Relaxed surfaces of Y3GeN2 (P63/mmc)

Miller indices refer to the conventional cell with roughly a = 3.5 Å, c = 20.0 Å. A slab's termination, or an adsorbate's site, needn't be the most stable one. Unless it was free, the lattice is the bulk crystal's, which may come from another functional.

A (10-10) slab (6 Ge, 12 N and 18 Y atoms), relaxed in RPBE with the first 26 atoms held:
36
Lattice="3.525 0 0 0 20.2739 0 0 0 27.511" pbc="T T F"
Y 1.763 0 10.703
Ge 1.763 5.068 10.703
Y 1.763 10.137 10.703
Y 0 2.747 11.72
Y 0 7.39 11.72
N 0 11.607 11.72
N 0 18.804 11.72
N 1.763 1.47 12.738
N 1.763 8.667 12.738
Y 1.763 12.884 12.738
Y 1.763 17.527 12.738
Y 0 0 13.755
Ge 0 5.068 13.755
Y 0 10.137 13.755
Ge 0 15.205 13.755
Y 1.763 2.747 14.773
Y 1.763 7.39 14.773
N 1.763 11.607 14.773
N 1.763 18.804 14.773
N 0 1.47 15.791
N 0 8.667 15.791
Y 0 12.884 15.791
Y 0 17.527 15.791
Y 1.763 0 16.808
Y 1.763 10.137 16.808
Ge 1.763 15.205 16.808
Ge 0 5.068 8.443
Y 1.763 2.674 8.722
Y 1.763 7.463 8.722
N 0 1.446 9.717
N 0 8.691 9.717
N 0 11.583 17.794
N 0 18.828 17.794
Y 1.763 12.811 18.789
Y 1.763 17.6 18.789
Ge 0 15.205 19.068

A (10-10) slab (6 Ge, 12 N and 18 Y atoms), relaxed in RPBE with the first 28 atoms held:
36
Lattice="3.525 0 0 0 20.2739 0 0 0 27.511" pbc="T T F"
Ge 0 5.068 7.193
Y 1.763 2.674 7.472
Y 1.763 7.463 7.472
N 0 1.446 8.467
N 0 8.691 8.467
Y 1.763 0 9.453
Ge 1.763 5.068 9.453
Y 1.763 10.137 9.453
Y 0 2.747 10.47
Y 0 7.39 10.47
N 0 11.607 10.47
N 0 18.804 10.47
N 1.763 1.47 11.488
N 1.763 8.667 11.488
Y 1.763 12.884 11.488
Y 1.763 17.527 11.488
Y 0 0 12.505
Ge 0 5.068 12.505
Y 0 10.137 12.505
Ge 0 15.205 12.505
Y 1.763 2.747 13.523
Y 1.763 7.39 13.523
N 1.763 11.607 13.523
N 1.763 18.804 13.523
N 0 1.47 14.541
N 0 8.667 14.541
Y 0 12.884 14.541
Y 0 17.527 14.541
Y 1.763 0.042 15.442
Y 1.763 10.095 15.442
Ge 1.763 15.205 15.876
N 0 11.58 16.528
N 0 18.831 16.528
Y 1.763 12.73 17.556
Y 1.763 17.681 17.556
Ge 0 15.205 18.006

A (10-10) slab with N added as an adsorbate (12 Ge, 25 N and 36 Y atoms), relaxed in RPBE with the first 56 atoms held:
73
Lattice="7.05 0 0 0 20.2739 0 0 0 27.511" pbc="T T F"
Ge 0 5.068 7.193
Ge 3.525 5.068 7.193
Y 1.763 2.674 7.472
Y 5.288 2.674 7.472
Y 1.763 7.463 7.472
Y 5.288 7.463 7.472
N 0 1.446 8.467
N 3.525 1.446 8.467
N 0 8.691 8.467
N 3.525 8.691 8.467
Y 1.763 0 9.453
Y 5.288 0 9.453
Ge 1.763 5.068 9.453
Ge 5.288 5.068 9.453
Y 1.763 10.137 9.453
Y 5.288 10.137 9.453
Y 0 2.747 10.47
Y 3.525 2.747 10.47
Y 0 7.39 10.47
Y 3.525 7.39 10.47
N 0 11.607 10.47
N 3.525 11.607 10.47
N 0 18.804 10.47
N 3.525 18.804 10.47
N 1.763 1.47 11.488
N 5.288 1.47 11.488
N 1.763 8.667 11.488
N 5.288 8.667 11.488
Y 1.763 12.884 11.488
Y 5.288 12.884 11.488
Y 1.763 17.527 11.488
Y 5.288 17.527 11.488
Y 0 0 12.505
Y 3.525 0 12.505
Ge 0 5.068 12.505
Ge 3.525 5.068 12.505
Y 0 10.137 12.505
Y 3.525 10.137 12.505
Ge 0 15.205 12.505
Ge 3.525 15.205 12.505
Y 1.763 2.747 13.523
Y 5.288 2.747 13.523
Y 1.763 7.39 13.523
Y 5.288 7.39 13.523
N 1.763 11.607 13.523
N 5.288 11.607 13.523
N 1.763 18.804 13.523
N 5.288 18.804 13.523
N 0 1.47 14.541
N 3.525 1.47 14.541
N 0 8.667 14.541
N 3.525 8.667 14.541
Y 0 12.884 14.541
Y 3.525 12.884 14.541
Y 0 17.527 14.541
Y 3.525 17.527 14.541
Y 1.763 0.044 15.438
Y 5.286 0.044 15.438
Y 1.774 10.119 15.476
Y 5.276 10.119 15.476
Ge 1.619 15.225 15.903
Ge 5.43 15.225 15.905
N 3.525 11.502 16.449
N 0 11.573 16.438
N 0 18.833 16.534
N 3.525 18.858 16.542
Y 1.778 17.688 17.534
Y 5.273 17.688 17.534
Y 1.679 12.788 17.629
Y 5.371 12.787 17.628
Ge 3.523 15.247 17.869
Ge 0.002 15.316 18.326
N 0 13.544 18.871

A (10-10) slab with N added as an adsorbate (12 Ge, 25 N and 36 Y atoms), relaxed in RPBE with the first 56 atoms held:
73
Lattice="7.05 0 0 0 20.2739 0 0 0 27.511" pbc="T T F"
Ge 0 5.068 7.193
Ge 3.525 5.068 7.193
Y 1.763 2.674 7.472
Y 5.288 2.674 7.472
Y 1.763 7.463 7.472
Y 5.288 7.463 7.472
N 0 1.446 8.467
N 3.525 1.446 8.467
N 0 8.691 8.467
N 3.525 8.691 8.467
Y 1.763 0 9.453
Y 5.288 0 9.453
Ge 1.763 5.068 9.453
Ge 5.288 5.068 9.453
Y 1.763 10.137 9.453
Y 5.288 10.137 9.453
Y 0 2.747 10.47
Y 3.525 2.747 10.47
Y 0 7.39 10.47
Y 3.525 7.39 10.47
N 0 11.607 10.47
N 3.525 11.607 10.47
N 0 18.804 10.47
N 3.525 18.804 10.47
N 1.763 1.47 11.488
N 5.288 1.47 11.488
N 1.763 8.667 11.488
N 5.288 8.667 11.488
Y 1.763 12.884 11.488
Y 5.288 12.884 11.488
Y 1.763 17.527 11.488
Y 5.288 17.527 11.488
Y 0 0 12.505
Y 3.525 0 12.505
Ge 0 5.068 12.505
Ge 3.525 5.068 12.505
Y 0 10.137 12.505
Y 3.525 10.137 12.505
Ge 0 15.205 12.505
Ge 3.525 15.205 12.505
Y 1.763 2.747 13.523
Y 5.288 2.747 13.523
Y 1.763 7.39 13.523
Y 5.288 7.39 13.523
N 1.763 11.607 13.523
N 5.288 11.607 13.523
N 1.763 18.804 13.523
N 5.288 18.804 13.523
N 0 1.47 14.541
N 3.525 1.47 14.541
N 0 8.667 14.541
N 3.525 8.667 14.541
Y 0 12.884 14.541
Y 3.525 12.884 14.541
Y 0 17.527 14.541
Y 3.525 17.527 14.541
N 1.762 5.07 13.561
Y 1.762 0.045 15.448
Y 5.287 0.051 15.446
Y 1.762 10.092 15.448
Y 5.287 10.086 15.447
Ge 1.763 15.205 15.895
Ge 5.286 15.206 15.886
N 3.527 11.577 16.529
N 7.048 11.577 16.528
N 3.527 18.833 16.528
N 7.049 18.833 16.528
Y 1.762 12.727 17.561
Y 5.288 12.723 17.561
Y 1.763 17.684 17.56
Y 5.288 17.689 17.561
Ge 3.526 15.205 18.009
Ge 7.048 15.206 18.011

A (10-10) slab (12 Ge, 24 N and 36 Y atoms), relaxed in RPBE with the first 56 atoms held:
72
Lattice="7.05 0 0 0 20.2739 0 0 0 27.511" pbc="T T F"
Ge 0 5.068 7.193
Ge 3.525 5.068 7.193
Y 1.763 2.674 7.472
Y 5.288 2.674 7.472
Y 1.763 7.463 7.472
Y 5.288 7.463 7.472
N 0 1.446 8.467
N 3.525 1.446 8.467
N 0 8.691 8.467
N 3.525 8.691 8.467
Y 1.763 0 9.453
Y 5.288 0 9.453
Ge 1.763 5.068 9.453
Ge 5.288 5.068 9.453
Y 1.763 10.137 9.453
Y 5.288 10.137 9.453
Y 0 2.747 10.47
Y 3.525 2.747 10.47
Y 0 7.39 10.47
Y 3.525 7.39 10.47
N 0 11.607 10.47
N 3.525 11.607 10.47
N 0 18.804 10.47
N 3.525 18.804 10.47
N 1.763 1.47 11.488
N 5.288 1.47 11.488
N 1.763 8.667 11.488
N 5.288 8.667 11.488
Y 1.763 12.884 11.488
Y 5.288 12.884 11.488
Y 1.763 17.527 11.488
Y 5.288 17.527 11.488
Y 0 0 12.505
Y 3.525 0 12.505
Ge 0 5.068 12.505
Ge 3.525 5.068 12.505
Y 0 10.137 12.505
Y 3.525 10.137 12.505
Ge 0 15.205 12.505
Ge 3.525 15.205 12.505
Y 1.763 2.747 13.523
Y 5.288 2.747 13.523
Y 1.763 7.39 13.523
Y 5.288 7.39 13.523
N 1.763 11.607 13.523
N 5.288 11.607 13.523
N 1.763 18.804 13.523
N 5.288 18.804 13.523
N 0 1.47 14.541
N 3.525 1.47 14.541
N 0 8.667 14.541
N 3.525 8.667 14.541
Y 0 12.884 14.541
Y 3.525 12.884 14.541
Y 0 17.527 14.541
Y 3.525 17.527 14.541
Y 1.763 0.042 15.44
Y 5.287 0.042 15.44
Y 1.763 10.095 15.44
Y 5.287 10.095 15.44
Ge 1.764 15.206 15.889
Ge 5.286 15.206 15.889
N 0 11.581 16.528
N 3.525 11.58 16.528
N 0 18.831 16.528
N 3.525 18.832 16.529
Y 1.762 12.727 17.556
Y 5.288 12.727 17.556
Y 1.762 17.685 17.557
Y 5.288 17.685 17.557
Ge 0 15.207 18.009
Ge 3.525 15.206 18.015

A (10-10) slab with H added as an adsorbate (12 Ge, 1 H, 24 N and 36 Y atoms), relaxed in RPBE with the first 56 atoms held:
73
Lattice="7.05 0 0 0 20.2739 0 0 0 27.511" pbc="T T F"
Ge 0 5.068 7.193
Ge 3.525 5.068 7.193
Y 1.763 2.674 7.472
Y 5.288 2.674 7.472
Y 1.763 7.463 7.472
Y 5.288 7.463 7.472
N 0 1.446 8.467
N 3.525 1.446 8.467
N 0 8.691 8.467
N 3.525 8.691 8.467
Y 1.763 0 9.453
Y 5.288 0 9.453
Ge 1.763 5.068 9.453
Ge 5.288 5.068 9.453
Y 1.763 10.137 9.453
Y 5.288 10.137 9.453
Y 0 2.747 10.47
Y 3.525 2.747 10.47
Y 0 7.39 10.47
Y 3.525 7.39 10.47
N 0 11.607 10.47
N 3.525 11.607 10.47
N 0 18.804 10.47
N 3.525 18.804 10.47
N 1.763 1.47 11.488
N 5.288 1.47 11.488
N 1.763 8.667 11.488
N 5.288 8.667 11.488
Y 1.763 12.884 11.488
Y 5.288 12.884 11.488
Y 1.763 17.527 11.488
Y 5.288 17.527 11.488
Y 0 0 12.505
Y 3.525 0 12.505
Ge 0 5.068 12.505
Ge 3.525 5.068 12.505
Y 0 10.137 12.505
Y 3.525 10.137 12.505
Ge 0 15.205 12.505
Ge 3.525 15.205 12.505
Y 1.763 2.747 13.523
Y 5.288 2.747 13.523
Y 1.763 7.39 13.523
Y 5.288 7.39 13.523
N 1.763 11.607 13.523
N 5.288 11.607 13.523
N 1.763 18.804 13.523
N 5.288 18.804 13.523
N 0 1.47 14.541
N 3.525 1.47 14.541
N 0 8.667 14.541
N 3.525 8.667 14.541
Y 0 12.884 14.541
Y 3.525 12.884 14.541
Y 0 17.527 14.541
Y 3.525 17.527 14.541
Y 1.761 0.04 15.441
Y 5.289 0.04 15.441
Y 1.768 10.108 15.457
Y 5.282 10.108 15.457
Ge 1.82 15.194 15.885
Ge 5.23 15.194 15.884
N 0 11.564 16.395
N 3.525 11.536 16.534
N 3.524 18.838 16.524
N 7.049 18.849 16.528
Y 1.762 17.668 17.537
Y 5.285 17.668 17.537
Y 1.664 12.678 17.66
Y 5.387 12.678 17.66
Ge 0 15.247 17.882
Ge 3.525 15.187 18.039
H 0 12.158 19.088

A (10-10) slab with H added as an adsorbate (12 Ge, 1 H, 24 N and 36 Y atoms), relaxed in RPBE with the first 56 atoms held:
73
Lattice="7.05 0 0 0 20.2739 0 0 0 27.511" pbc="T T F"
Ge 0 5.068 7.193
Ge 3.525 5.068 7.193
Y 1.763 2.674 7.472
Y 5.288 2.674 7.472
Y 1.763 7.463 7.472
Y 5.288 7.463 7.472
N 0 1.446 8.467
N 3.525 1.446 8.467
N 0 8.691 8.467
N 3.525 8.691 8.467
Y 1.763 0 9.453
Y 5.288 0 9.453
Ge 1.763 5.068 9.453
Ge 5.288 5.068 9.453
Y 1.763 10.137 9.453
Y 5.288 10.137 9.453
Y 0 2.747 10.47
Y 3.525 2.747 10.47
Y 0 7.39 10.47
Y 3.525 7.39 10.47
N 0 11.607 10.47
N 3.525 11.607 10.47
N 0 18.804 10.47
N 3.525 18.804 10.47
N 1.763 1.47 11.488
N 5.288 1.47 11.488
N 1.763 8.667 11.488
N 5.288 8.667 11.488
Y 1.763 12.884 11.488
Y 5.288 12.884 11.488
Y 1.763 17.527 11.488
Y 5.288 17.527 11.488
Y 0 0 12.505
Y 3.525 0 12.505
Ge 0 5.068 12.505
Ge 3.525 5.068 12.505
Y 0 10.137 12.505
Y 3.525 10.137 12.505
Ge 0 15.205 12.505
Ge 3.525 15.205 12.505
Y 1.763 2.747 13.523
Y 5.288 2.747 13.523
Y 1.763 7.39 13.523
Y 5.288 7.39 13.523
N 1.763 11.607 13.523
N 5.288 11.607 13.523
N 1.763 18.804 13.523
N 5.288 18.804 13.523
N 0 1.47 14.541
N 3.525 1.47 14.541
N 0 8.667 14.541
N 3.525 8.667 14.541
Y 0 12.884 14.541
Y 3.525 12.884 14.541
Y 0 17.527 14.541
Y 3.525 17.527 14.541
Y 1.763 10.098 15.443
Y 5.288 10.098 15.442
Y 1.763 0.047 15.454
Y 5.288 0.036 15.452
Ge 1.763 15.212 15.871
Ge 5.288 15.213 15.884
N 3.527 11.574 16.527
N 7.048 11.574 16.527
N 3.557 18.835 16.477
N 7.018 18.835 16.477
Y 1.763 12.757 17.535
Y 5.288 12.751 17.537
Y 5.288 17.714 17.581
Y 1.763 17.788 17.677
Ge 3.527 15.21 17.967
Ge 7.048 15.21 17.967
H 1.763 18.825 19.466
